Relaxed structures from a DFT study of a vacancy of Se beside a vacancy of Se in the same plane in free-standing monolayer 2H-MoSe2

They can include metastable forms and reference structures, such as a clean host or a free molecule. Learned potentials proposed many of the starting structures, and made any amorphous part.

A slab (Mo36Se70, charge -2), relaxed in r2SCAN+rVV10:
106
Lattice="19.822 0 0 -9.911 17.1663 0 0 0 19" pbc="T T F"
Se 0 1.807 7.63
Se -1.737 4.816 7.63
Se 3.359 1.878 7.81
Se -3.356 7.689 7.833
Se 0.004 7.689 7.809
Se -8.232 16.135 7.833
Se 16.675 1.996 7.933
Se 1.563 4.716 7.859
Se 14.837 4.795 7.898
Se -4.971 10.509 7.95
Se -1.64 10.551 7.914
Se -6.598 13.327 7.95
Se -3.272 13.369 7.95
Se -4.896 16.191 7.915
Se 8.269 16.171 7.898
Se 6.627 1.921 7.989
Se 9.939 1.929 8.03
Se 13.277 1.938 8
Se 4.88 4.769 8.02
Se 11.54 4.774 8.023
Se 3.267 7.561 8.02
Se 13.174 7.633 7.98
Se 1.675 10.498 7.989
Se 11.537 10.474 8.008
Se 6.602 13.327 8.024
Se 9.895 13.312 7.98
Se 0.045 13.384 7.986
Se 3.338 13.363 8.03
Se -1.6 16.234 7.986
Se 1.708 16.243 8.023
Se 5.014 16.249 8
Se 8.22 4.773 8.055
Se 6.561 7.601 8.07
Se 9.869 7.615 8.053
Se 4.941 10.452 8.056
Se 8.227 10.459 8.053
Mo -1.262 3.084 9.335
Mo 0.084 0.04 9.403
Mo 1.547 2.618 9.373
Mo -3.225 5.773 9.403
Mo -0.262 5.752 9.374
Mo -1.665 8.591 9.5
Mo -6.606 17.149 9.5
Mo 16.645 0.064 9.58
Mo 4.898 2.827 9.603
Mo 14.987 2.937 9.58
Mo 3.131 5.621 9.621
Mo 13.233 5.735 9.628
Mo 1.595 8.548 9.603
Mo -4.953 8.589 9.584
Mo -6.605 11.444 9.629
Mo -3.298 11.455 9.594
Mo 0.003 11.455 9.617
Mo -8.252 14.302 9.585
Mo -4.942 14.302 9.594
Mo -1.63 14.317 9.629
Mo 8.281 14.313 9.628
Mo -3.292 17.162 9.617
Mo 9.946 0.014 9.668
Mo 13.289 0.042 9.665
Mo 8.255 2.854 9.683
Mo 11.612 2.873 9.675
Mo 6.534 5.689 9.709
Mo 9.895 5.711 9.705
Mo 4.891 8.534 9.71
Mo 8.224 8.561 9.72
Mo 11.553 8.578 9.673
Mo 3.297 11.442 9.683
Mo 6.591 11.433 9.705
Mo 9.903 11.436 9.673
Mo 1.683 14.326 9.668
Mo 4.992 14.34 9.675
Se 16.952 2.156 11.075
Se 1.039 4.414 11.07
Se 3.136 1.857 11.17
Se 15.053 4.829 11.195
Se -0.126 7.508 11.17
Se -3.231 7.568 11.176
Se -1.659 10.452 11.222
Se -4.991 16.224 11.222
Se -8.275 16.304 11.176
Se 8.406 16.341 11.195
Se 6.549 1.889 11.287
Se 9.944 1.915 11.328
Se 13.363 1.972 11.288
Se 4.789 4.696 11.301
Se 11.613 4.774 11.327
Se 3.159 7.519 11.301
Se 13.257 7.632 11.287
Se 1.608 10.447 11.287
Se -4.929 10.479 11.26
Se 11.58 10.499 11.315
Se -6.603 13.377 11.26
Se -3.3 13.352 11.261
Se 0.007 13.35 11.292
Se 3.328 13.374 11.328
Se 6.639 13.39 11.328
Se 9.936 13.385 11.288
Se -1.648 16.217 11.292
Se 1.711 16.245 11.318
Se 5.086 16.307 11.288
Se 8.22 4.745 11.353
Se 6.545 7.592 11.37
Se 9.911 7.621 11.355
Se 4.917 10.466 11.353
Se 8.253 10.492 11.355

A slab (Mo36Se70, charge -2, net moment 4 μB), relaxed in r2SCAN+rVV10:
106
Lattice="19.822 0 0 -9.911 17.1663 0 0 0 19" pbc="T T F"
Se 0.02 1.854 7.662
Se 16.485 1.88 7.803
Se 1.69 4.736 7.828
Se -1.665 4.801 7.816
Se -8.227 16.163 7.841
Se 3.316 1.911 7.876
Se 14.806 4.764 7.869
Se -3.328 7.694 7.857
Se 0.019 7.682 7.866
Se -4.919 16.203 7.935
Se 8.255 16.197 7.891
Se 6.615 1.912 7.983
Se 9.912 1.91 8.011
Se 13.215 1.907 7.981
Se 4.949 4.769 7.989
Se 8.243 4.767 8.026
Se 11.535 4.764 7.995
Se 3.3 7.609 7.998
Se 6.591 7.62 8.031
Se 9.889 7.624 8.02
Se 13.192 7.633 7.973
Se -4.963 10.511 7.959
Se -1.641 10.518 7.955
Se 1.667 10.503 7.989
Se 4.951 10.479 8.029
Se 8.243 10.481 8.023
Se 11.55 10.487 7.993
Se -6.598 13.34 7.957
Se 6.601 13.343 7.998
Se 9.902 13.337 7.968
Se -3.285 13.359 7.968
Se 0.019 13.364 7.994
Se 3.312 13.353 8.016
Se -1.629 16.218 7.991
Se 1.662 16.216 8.005
Se 4.956 16.209 7.975
Mo -1.591 2.812 9.292
Mo 0.081 0.053 9.416
Mo 1.534 2.788 9.427
Mo 0.027 5.711 9.422
Mo 16.475 5.756 9.435
Mo -6.622 17.162 9.531
Mo 6.607 -0.002 9.627
Mo 13.238 0.007 9.643
Mo 16.554 0.057 9.559
Mo 4.923 2.848 9.608
Mo 14.935 2.881 9.561
Mo 3.245 5.66 9.611
Mo 13.223 5.709 9.61
Mo -4.945 8.591 9.592
Mo -1.656 8.567 9.557
Mo 1.624 8.572 9.615
Mo -6.606 11.449 9.63
Mo -3.303 11.449 9.617
Mo 0.004 11.447 9.636
Mo -8.255 14.321 9.586
Mo -4.951 14.308 9.61
Mo -1.645 14.307 9.642
Mo 8.272 14.33 9.608
Mo 9.921 0.002 9.662
Mo 8.248 2.852 9.667
Mo 11.576 2.864 9.654
Mo 6.578 5.708 9.677
Mo 9.905 5.716 9.674
Mo 4.932 8.563 9.678
Mo 8.245 8.576 9.685
Mo 11.558 8.583 9.651
Mo 3.299 11.443 9.672
Mo 6.602 11.451 9.677
Mo 9.911 11.451 9.652
Mo 1.66 14.313 9.664
Mo 4.971 14.323 9.656
Se 3.136 1.897 11.172
Se 16.761 2.038 11.164
Se 1.416 4.6 11.179
Se 14.979 4.775 11.207
Se -0.054 7.512 11.193
Se -3.27 7.556 11.196
Se -4.999 16.233 11.241
Se -8.295 16.309 11.192
Se 8.367 16.356 11.169
Se 6.556 1.896 11.292
Se 9.923 1.909 11.317
Se 13.304 1.939 11.267
Se 4.877 4.726 11.293
Se 8.242 4.755 11.328
Se 11.598 4.769 11.305
Se 3.233 7.564 11.284
Se 6.58 7.613 11.338
Se 9.918 7.628 11.327
Se 13.249 7.619 11.267
Se -1.657 10.45 11.253
Se -4.944 10.479 11.271
Se 1.629 10.46 11.299
Se 4.943 10.483 11.33
Se 8.263 10.504 11.326
Se 11.573 10.501 11.302
Se -0.003 13.346 11.305
Se -6.616 13.381 11.266
Se -3.312 13.351 11.28
Se 3.318 13.366 11.319
Se 6.639 13.398 11.305
Se 9.923 13.399 11.272
Se -1.662 16.214 11.299
Se 1.679 16.228 11.315
Se 5.032 16.273 11.273

A slab (Mo36Se70, charge -2, net moment 2 μB), relaxed in HSE06:
106
Lattice="19.6876 0 0 -9.8438 17.05 0 0 0 19" pbc="T T F"
Se -0.019 1.853 7.696
Se -1.686 4.741 7.696
Se 1.667 4.751 7.747
Se 3.296 1.893 7.841
Se -3.305 7.618 7.834
Se 0.006 7.591 7.84
Se -8.18 16.062 7.834
Se 16.487 1.941 7.886
Se 14.73 4.732 7.871
Se -4.927 10.433 7.937
Se -1.629 10.448 7.918
Se -6.554 13.25 7.937
Se -3.262 13.272 7.946
Se -4.892 16.099 7.918
Se 8.182 16.074 7.871
Se 6.577 1.903 7.958
Se 9.859 1.904 7.998
Se 13.155 1.905 7.975
Se 4.908 4.744 7.963
Se 8.191 4.738 8.007
Se 11.47 4.734 7.986
Se 3.282 7.561 7.963
Se 6.548 7.569 8.008
Se 9.824 7.569 8.005
Se 13.103 7.576 7.953
Se 1.655 10.427 7.958
Se 4.918 10.407 8.007
Se 8.186 10.406 8.005
Se 11.472 10.412 7.975
Se 6.554 13.25 7.986
Se 9.832 13.243 7.953
Se 0.024 13.279 7.972
Se 3.297 13.269 7.998
Se -1.613 16.114 7.972
Se 1.666 16.118 7.994
Se 4.946 16.124 7.975
Mo 1.507 2.868 9.343
Mo -0.043 5.555 9.343
Mo 0.012 0.021 9.406
Mo -1.44 2.958 9.375
Mo -3.257 5.683 9.406
Mo 3.26 0.002 9.507
Mo -1.649 8.505 9.507
Mo 6.563 0.004 9.597
Mo 9.861 0.007 9.638
Mo 13.163 0.022 9.631
Mo 16.482 0.056 9.56
Mo 4.886 2.837 9.566
Mo 8.196 2.837 9.64
Mo 11.515 2.848 9.637
Mo 14.852 2.879 9.56
Mo 3.195 5.633 9.566
Mo 6.529 5.673 9.647
Mo 13.147 5.681 9.593
Mo -4.911 8.521 9.561
Mo 1.618 8.497 9.566
Mo 4.896 8.501 9.646
Mo 11.484 8.522 9.628
Mo -6.558 11.369 9.601
Mo -3.274 11.368 9.582
Mo 0.004 11.364 9.597
Mo 3.274 11.363 9.64
Mo 9.841 11.368 9.628
Mo -8.202 14.22 9.561
Mo -4.917 14.214 9.582
Mo -1.632 14.213 9.612
Mo 1.655 14.219 9.638
Mo 4.943 14.231 9.636
Mo 8.212 14.228 9.593
Mo 9.841 5.678 9.653
Mo 8.189 8.516 9.659
Mo 6.556 11.367 9.652
Se 3.085 1.925 11.093
Se 16.704 2.066 11.125
Se 1.326 4.555 11.15
Se -0.071 7.393 11.093
Se -3.227 7.494 11.15
Se 4.82 4.698 11.243
Se 14.909 4.759 11.184
Se 3.198 7.509 11.243
Se 13.166 7.572 11.242
Se -4.902 10.401 11.23
Se -1.64 10.366 11.205
Se -6.568 13.288 11.23
Se -3.287 13.258 11.241
Se 9.86 13.299 11.242
Se -4.968 16.13 11.206
Se -8.249 16.191 11.15
Se 8.295 16.215 11.183
Se 6.504 1.891 11.251
Se 9.86 1.902 11.285
Se 13.227 1.935 11.252
Se 8.181 4.725 11.294
Se 11.53 4.742 11.278
Se 6.53 7.559 11.304
Se 9.852 7.576 11.296
Se 1.609 10.37 11.251
Se 4.902 10.406 11.294
Se 8.206 10.428 11.296
Se 11.499 10.428 11.268
Se -0.001 13.25 11.263
Se 3.296 13.272 11.284
Se 6.591 13.297 11.278
Se -1.65 16.107 11.263
Se 1.673 16.121 11.283
Se 5.008 16.171 11.252

A slab (Mo36Se70, charge -2), relaxed in HSE06:
106
Lattice="19.6876 0 0 -9.8438 17.05 0 0 0 19" pbc="T T F"
Se 0.002 1.795 7.641
Se -1.725 4.788 7.643
Se 3.339 1.868 7.815
Se -3.335 7.638 7.84
Se 0.006 7.641 7.815
Se -8.178 16.026 7.84
Se 16.569 1.989 7.941
Se 1.547 4.681 7.873
Se 14.735 4.765 7.903
Se -1.628 10.483 7.917
Se -4.86 16.081 7.917
Se 8.214 16.062 7.904
Se 6.581 1.911 7.993
Se 9.872 1.918 8.031
Se 13.188 1.928 8.003
Se 4.844 4.739 8.028
Se 11.461 4.744 8.026
Se 3.245 7.508 8.028
Se 13.084 7.583 7.985
Se -4.938 10.438 7.954
Se 1.665 10.427 7.993
Se 11.459 10.405 8.011
Se -6.554 13.238 7.954
Se 6.558 13.237 8.025
Se 9.829 13.223 7.984
Se -3.249 13.279 7.952
Se 0.046 13.295 7.987
Se 3.316 13.274 8.031
Se -1.588 16.126 7.987
Se 1.698 16.135 8.024
Se 4.982 16.14 8.003
Se 8.163 4.743 8.058
Se 6.517 7.551 8.072
Se 9.803 7.566 8.055
Se 4.908 10.381 8.057
Se 8.173 10.39 8.055
Mo -1.246 3.069 9.336
Mo 0.084 0.04 9.404
Mo 1.544 2.593 9.374
Mo -3.206 5.736 9.404
Mo -0.262 5.723 9.374
Mo -1.653 8.538 9.497
Mo -6.557 17.032 9.497
Mo 16.535 0.061 9.578
Mo 4.865 2.81 9.603
Mo 14.883 2.922 9.578
Mo 3.111 5.585 9.625
Mo 13.141 5.699 9.625
Mo -4.92 8.532 9.583
Mo 1.586 8.492 9.603
Mo -6.56 11.368 9.626
Mo -3.275 11.38 9.589
Mo 0.004 11.38 9.612
Mo -8.196 14.206 9.583
Mo -4.907 14.207 9.589
Mo -1.617 14.222 9.623
Mo 8.226 14.214 9.624
Mo -3.268 17.047 9.612
Mo 9.879 0.017 9.662
Mo 13.201 0.044 9.659
Mo 8.2 2.838 9.678
Mo 11.533 2.857 9.669
Mo 6.49 5.654 9.706
Mo 9.827 5.675 9.699
Mo 4.86 8.477 9.706
Mo 8.169 8.505 9.714
Mo 11.474 8.523 9.669
Mo 3.276 11.366 9.678
Mo 6.547 11.356 9.699
Mo 9.837 11.359 9.669
Mo 1.673 14.231 9.662
Mo 4.959 14.243 9.669
Se 16.832 2.141 11.064
Se 1.052 4.395 11.056
Se 3.118 1.839 11.165
Se 14.946 4.8 11.188
Se -3.207 7.52 11.167
Se -0.128 7.464 11.165
Se -4.896 10.41 11.249
Se -1.647 10.384 11.211
Se -6.557 13.288 11.249
Se -3.276 13.264 11.249
Se -4.955 16.114 11.211
Se -8.215 16.196 11.167
Se 8.349 16.227 11.186
Se 6.507 1.877 11.276
Se 9.877 1.905 11.315
Se 13.27 1.96 11.276
Se 4.761 4.666 11.293
Se 8.165 4.715 11.341
Se 11.532 4.744 11.315
Se 3.141 7.473 11.293
Se 9.843 7.572 11.343
Se 13.166 7.582 11.277
Se 1.598 10.38 11.276
Se 4.885 10.397 11.341
Se 8.198 10.422 11.343
Se 11.502 10.429 11.304
Se 0.008 13.262 11.28
Se 3.307 13.285 11.315
Se 6.594 13.299 11.315
Se 9.869 13.294 11.277
Se -1.635 16.109 11.279
Se 1.7 16.137 11.304
Se 5.052 16.195 11.276
Se 6.502 7.543 11.359

A slab (Mo36Se70, charge -2), relaxed in HSE06:
106
Lattice="19.6876 0 0 -9.8438 17.05 0 0 0 19" pbc="T T F"
Se -0.018 1.861 7.705
Se -1.678 4.737 7.705
Se 1.683 4.76 7.73
Se 3.297 1.889 7.839
Se -3.302 7.61 7.843
Se 0.003 7.594 7.839
Se -8.185 16.068 7.843
Se 16.474 1.933 7.868
Se 14.734 4.732 7.869
Se -4.927 10.43 7.94
Se -1.632 10.445 7.92
Se -6.556 13.251 7.94
Se -3.265 13.27 7.948
Se -4.896 16.098 7.92
Se 8.184 16.077 7.87
Se 6.577 1.9 7.952
Se 9.857 1.902 7.992
Se 13.151 1.903 7.969
Se 4.918 4.744 7.951
Se 8.195 4.738 8
Se 11.473 4.734 7.981
Se 3.286 7.57 7.951
Se 6.553 7.572 7.999
Se 9.827 7.57 8
Se 13.106 7.575 7.954
Se 1.653 10.429 7.952
Se 4.919 10.411 8
Se 8.189 10.409 8
Se 11.473 10.413 7.975
Se 9.832 13.246 7.954
Se 0.02 13.277 7.969
Se 3.295 13.269 7.992
Se 6.555 13.252 7.981
Se -1.616 16.112 7.97
Se 1.662 16.115 7.988
Se 4.942 16.121 7.969
Mo 1.52 2.891 9.336
Mo -0.017 5.554 9.335
Mo -0.004 0.027 9.416
Mo -1.482 2.934 9.376
Mo -3.259 5.666 9.415
Mo 3.258 0.001 9.512
Mo -1.651 8.504 9.511
Mo 6.561 0.004 9.595
Mo 9.859 0.006 9.633
Mo 13.159 0.019 9.624
Mo 16.477 0.056 9.555
Mo 4.89 2.837 9.559
Mo 8.196 2.837 9.633
Mo 11.512 2.848 9.631
Mo 14.849 2.874 9.555
Mo 3.207 5.64 9.553
Mo 6.534 5.675 9.637
Mo 9.843 5.677 9.647
Mo 13.148 5.677 9.592
Mo -4.911 8.517 9.564
Mo 1.621 8.499 9.559
Mo 4.901 8.504 9.637
Mo 11.485 8.521 9.626
Mo -6.559 11.369 9.603
Mo -3.275 11.367 9.584
Mo 0.003 11.363 9.595
Mo 3.274 11.363 9.633
Mo 6.557 11.369 9.647
Mo 9.841 11.369 9.626
Mo -8.204 14.221 9.564
Mo -4.918 14.214 9.584
Mo -1.633 14.212 9.611
Mo 1.653 14.218 9.633
Mo 4.941 14.229 9.631
Mo 8.209 14.231 9.593
Mo 8.191 8.518 9.653
Se 3.086 1.933 11.088
Se 16.681 2.053 11.133
Se 1.366 4.577 11.149
Se -0.063 7.389 11.088
Se 6.504 1.893 11.246
Se 13.222 1.931 11.245
Se 4.827 4.702 11.233
Se 14.903 4.749 11.188
Se -3.229 7.489 11.151
Se 3.204 7.513 11.233
Se 13.164 7.569 11.241
Se -4.903 10.4 11.232
Se -1.639 10.366 11.208
Se 1.611 10.369 11.246
Se -6.57 13.287 11.232
Se -3.287 13.258 11.242
Se 9.856 13.299 11.242
Se -4.967 16.13 11.208
Se -8.253 16.193 11.152
Se 5.002 16.168 11.245
Se 8.283 16.215 11.188
Se 9.858 1.901 11.279
Se 8.183 4.726 11.287
Se 11.527 4.74 11.274
Se 6.532 7.56 11.295
Se 9.851 7.575 11.291
Se 4.903 10.407 11.287
Se 8.205 10.427 11.291
Se 11.498 10.427 11.267
Se -0.001 13.25 11.26
Se 3.294 13.27 11.279
Se 6.588 13.296 11.274
Se -1.651 16.108 11.26
Se 1.67 16.119 11.278

A slab (Mo36Se70, charge +1, net moment 1 μB), relaxed in HSE06:
106
Lattice="19.6876 0 0 -9.8438 17.05 0 0 0 19" pbc="T T F"
Se 0.035 1.829 7.683
Se 1.712 4.735 7.684
Se 16.406 1.903 7.843
Se -1.606 4.717 7.837
Se -0.007 7.573 7.844
Se 3.235 1.922 7.874
Se 4.946 4.751 7.894
Se 3.322 7.592 7.864
Se 1.639 10.433 7.939
Se -8.206 16.074 7.894
Se 4.909 16.097 7.939
Se 8.213 16.06 7.864
Se 6.542 1.907 7.984
Se 9.84 1.906 8.007
Se 13.135 1.914 7.983
Se 8.218 4.738 7.997
Se 11.501 4.743 8.014
Se 14.788 4.761 7.955
Se -3.291 7.546 7.955
Se 6.588 7.578 7.97
Se 9.864 7.572 8.013
Se 13.141 7.569 8.019
Se -4.919 10.402 8.015
Se -1.653 10.401 7.984
Se 4.936 10.424 7.959
Se 8.22 10.41 7.99
Se 11.5 10.404 8.013
Se -6.557 13.247 7.997
Se 6.566 13.246 7.959
Se 9.856 13.239 7.97
Se -3.294 13.258 8.007
Se -0.016 13.267 7.985
Se 3.275 13.265 7.967
Se -4.944 16.115 7.985
Se -1.658 16.113 8.003
Se 1.627 16.113 7.985
Mo -1.464 2.762 9.381
Mo 1.427 2.96 9.358
Mo 0.158 5.569 9.383
Mo 3.233 5.686 9.45
Mo -0.024 0.04 9.451
Mo 16.45 0.03 9.526
Mo 1.636 8.473 9.527
Mo 6.525 0.022 9.638
Mo 9.836 0.008 9.648
Mo 13.144 0.006 9.613
Mo 3.199 0.059 9.567
Mo 4.832 2.882 9.568
Mo 8.179 2.852 9.647
Mo 14.849 2.863 9.586
Mo -3.214 5.645 9.56
Mo 6.543 5.686 9.614
Mo -1.617 8.442 9.587
Mo 4.917 8.512 9.592
Mo 8.207 8.521 9.646
Mo 0.004 11.347 9.613
Mo 3.283 11.354 9.605
Mo 6.567 11.364 9.624
Mo 9.85 11.365 9.646
Mo -4.943 14.224 9.647
Mo -1.652 14.211 9.648
Mo 1.64 14.209 9.627
Mo 4.934 14.213 9.605
Mo 8.212 14.218 9.593
Mo 11.472 14.224 9.615
Mo 11.501 2.847 9.652
Mo 9.851 5.681 9.663
Mo 13.165 5.671 9.662
Mo -4.892 8.496 9.662
Mo 11.5 8.516 9.671
Mo -3.278 11.35 9.652
Mo -6.557 11.361 9.664
Se 16.62 1.941 11.139
Se 2.998 2.059 11.124
Se 0.067 7.37 11.141
Se -0.265 3.942 11.223
Se 4.793 4.759 11.193
Se 3.227 7.501 11.18
Se 1.643 10.35 11.226
Se 4.984 16.136 11.226
Se -8.287 16.203 11.194
Se 8.242 16.188 11.179
Se 6.467 1.936 11.261
Se 9.836 1.902 11.296
Se 13.201 1.905 11.257
Se 8.17 4.742 11.293
Se 11.507 4.729 11.309
Se 14.881 4.712 11.257
Se -3.204 7.49 11.257
Se 6.536 7.572 11.271
Se 9.841 7.575 11.313
Se 13.153 7.561 11.317
Se -1.612 10.348 11.258
Se -4.904 10.403 11.309
Se 4.911 10.4 11.258
Se 8.197 10.423 11.291
Se 11.485 10.423 11.313
Se 0.004 13.242 11.276
Se -6.584 13.287 11.293
Se -3.292 13.264 11.297
Se 3.293 13.255 11.259
Se 6.574 13.279 11.258
Se 9.835 13.286 11.271
Se -1.667 16.118 11.291
Se 1.66 16.108 11.276
Se -5.007 16.166 11.26

A slab (Mo36Se70), relaxed in HSE06:
106
Lattice="19.6876 0 0 -9.8438 17.05 0 0 0 19" pbc="T T F"
Se 0.045 1.856 7.688
Se 1.696 4.716 7.688
Se 3.249 1.913 7.825
Se -1.608 4.717 7.814
Se 16.425 1.904 7.852
Se 4.933 4.754 7.891
Se 0.001 7.556 7.852
Se 3.325 7.558 7.869
Se 1.649 10.424 7.922
Se 4.948 10.409 7.949
Se 6.585 13.244 7.949
Se 3.289 13.257 7.947
Se -8.213 16.084 7.891
Se 4.923 16.093 7.922
Se 8.242 16.074 7.869
Se 6.553 1.905 7.958
Se 9.849 1.902 7.988
Se 13.138 1.903 7.962
Se 8.223 4.737 7.986
Se 11.513 4.737 8.008
Se 14.806 4.741 7.976
Se -3.266 7.54 7.976
Se 6.599 7.569 7.964
Se 9.876 7.566 8.01
Se 13.152 7.562 8.014
Se -4.909 10.394 8.008
Se -1.642 10.404 7.962
Se 8.233 10.402 7.986
Se 11.511 10.397 8.01
Se -6.553 13.243 7.986
Se 9.869 13.234 7.964
Se -3.286 13.253 7.988
Se -0.005 13.262 7.964
Se -4.936 16.106 7.958
Se -1.649 16.108 7.978
Se 1.638 16.106 7.964
Mo 1.545 2.897 9.336
Mo -1.484 2.781 9.392
Mo 0.131 5.578 9.392
Mo 16.462 0.012 9.514
Mo 0.001 0.093 9.452
Mo 3.212 0.056 9.54
Mo 4.839 2.873 9.54
Mo 3.201 5.636 9.452
Mo 1.658 8.471 9.514
Mo 6.533 0.017 9.611
Mo 9.843 0.001 9.624
Mo 13.149 0 9.595
Mo 8.186 2.845 9.627
Mo 11.508 2.834 9.637
Mo 14.829 2.832 9.582
Mo -3.175 5.622 9.593
Mo 6.545 5.677 9.605
Mo -1.601 8.475 9.582
Mo 4.927 8.496 9.582
Mo 8.217 8.513 9.641
Mo -3.263 11.35 9.637
Mo 0.012 11.346 9.595
Mo 3.294 11.349 9.586
Mo 6.578 11.358 9.613
Mo 9.862 11.36 9.641
Mo -8.207 14.227 9.605
Mo -4.933 14.222 9.627
Mo -1.642 14.208 9.624
Mo 1.651 14.202 9.604
Mo 4.943 14.206 9.586
Mo 8.231 14.219 9.582
Mo 9.857 5.672 9.655
Mo 13.175 5.665 9.654
Mo -4.881 8.491 9.654
Mo 11.512 8.509 9.667
Mo -6.546 11.36 9.655
Se 16.599 1.901 11.136
Se 3.028 2.04 11.123
Se -1.31 4.545 11.129
Se 0.09 7.407 11.136
Se 6.471 1.928 11.233
Se 4.783 4.737 11.186
Se 3.229 7.473 11.167
Se 1.656 10.35 11.207
Se 4.917 10.39 11.242
Se 3.303 13.249 11.238
Se 6.586 13.28 11.242
Se 4.99 16.124 11.207
Se -8.273 16.222 11.186
Se -4.997 16.165 11.234
Se 8.268 16.2 11.168
Se 9.84 1.892 11.276
Se 13.194 1.883 11.253
Se 8.172 4.729 11.28
Se 11.517 4.717 11.298
Se 14.874 4.694 11.262
Se -3.191 7.505 11.262
Se 6.542 7.56 11.263
Se 9.852 7.565 11.306
Se 13.17 7.552 11.312
Se -4.889 10.401 11.298
Se -1.597 10.365 11.253
Se 8.205 10.418 11.283
Se 11.499 10.419 11.306
Se 0.015 13.242 11.253
Se -6.573 13.291 11.28
Se -3.281 13.266 11.276
Se 9.848 13.288 11.264
Se -1.662 16.115 11.265
Se 1.665 16.099 11.253

A slab (Mo36Se70, charge +2), relaxed in rev-vdW-DF2:
106
Lattice="19.8217 0 0 -9.9108 17.1661 0 0 0 19" pbc="T T F"
Se 0.024 1.844 7.672
Se 1.719 4.781 7.67
Se 3.26 1.933 7.819
Se 16.519 1.913 7.809
Se -1.615 4.747 7.811
Se -0.005 7.625 7.81
Se 3.348 7.644 7.838
Se 8.268 16.167 7.838
Se 6.583 1.931 7.95
Se 13.224 1.926 7.95
Se 4.979 4.801 7.853
Se 14.889 4.791 7.918
Se -3.311 7.599 7.918
Se 6.633 7.632 7.943
Se 1.652 10.5 7.912
Se 4.971 10.496 7.931
Se 6.611 13.335 7.931
Se 9.922 13.328 7.943
Se -0.017 13.357 7.95
Se 3.3 13.353 7.936
Se -8.275 16.176 7.853
Se -4.988 16.222 7.95
Se 1.638 16.223 7.949
Se 4.947 16.207 7.912
Se 9.905 1.924 7.969
Se 8.275 4.778 7.964
Se 11.581 4.776 7.979
Se 9.933 7.625 7.98
Se 13.233 7.619 7.986
Se -4.953 10.471 7.98
Se -1.663 10.472 7.95
Se 8.277 10.48 7.96
Se 11.578 10.473 7.981
Se -6.608 13.333 7.965
Se -3.321 13.348 7.97
Se -1.673 16.224 7.962
Mo 1.48 2.961 9.345
Mo -0.013 0.029 9.45
Mo -1.495 2.791 9.395
Mo 0.14 5.62 9.395
Mo 3.272 5.718 9.449
Mo 16.57 0.035 9.52
Mo -3.232 5.68 9.547
Mo 1.647 8.521 9.521
Mo 6.564 0.025 9.619
Mo 9.899 0.012 9.632
Mo 13.232 0.007 9.602
Mo 3.201 0.072 9.551
Mo 4.842 2.914 9.55
Mo 8.234 2.878 9.635
Mo 11.578 2.867 9.64
Mo 14.956 2.874 9.576
Mo 6.585 5.721 9.611
Mo -1.619 8.499 9.576
Mo 4.952 8.573 9.59
Mo 8.267 8.578 9.639
Mo -3.301 11.427 9.641
Mo 0.002 11.425 9.603
Mo 3.307 11.431 9.599
Mo 6.613 11.441 9.62
Mo 9.919 11.44 9.639
Mo -8.269 14.325 9.611
Mo -4.983 14.318 9.635
Mo -1.668 14.309 9.632
Mo 1.65 14.306 9.615
Mo 4.968 14.309 9.599
Mo 8.266 14.314 9.59
Mo 9.921 5.721 9.655
Mo 13.256 5.707 9.652
Mo -4.921 8.555 9.652
Mo 11.58 8.573 9.662
Mo -6.601 11.436 9.656
Se 3.022 2.07 11.148
Se 16.72 1.954 11.169
Se -0.254 3.961 11.231
Se 4.826 4.789 11.217
Se 0.061 7.43 11.168
Se 3.255 7.548 11.195
Se 1.653 10.416 11.24
Se 5.02 16.248 11.24
Se -8.342 16.314 11.217
Se 8.305 16.295 11.196
Se 9.9 1.916 11.306
Se 13.29 1.92 11.269
Se 6.499 1.956 11.262
Se 14.989 4.743 11.265
Se 8.229 4.774 11.308
Se 11.587 4.759 11.323
Se -3.221 7.535 11.265
Se 6.585 7.625 11.288
Se 9.912 7.626 11.329
Se 13.246 7.611 11.329
Se -1.625 10.418 11.27
Se -4.935 10.474 11.324
Se 4.945 10.474 11.278
Se 8.255 10.492 11.31
Se 11.566 10.491 11.33
Se 0 13.336 11.286
Se 3.312 13.347 11.275
Se -6.627 13.375 11.308
Se -3.316 13.356 11.307
Se 6.616 13.368 11.278
Se 9.903 13.373 11.288
Se -1.685 16.232 11.297
Se 1.665 16.22 11.286
Se -5.052 16.282 11.263
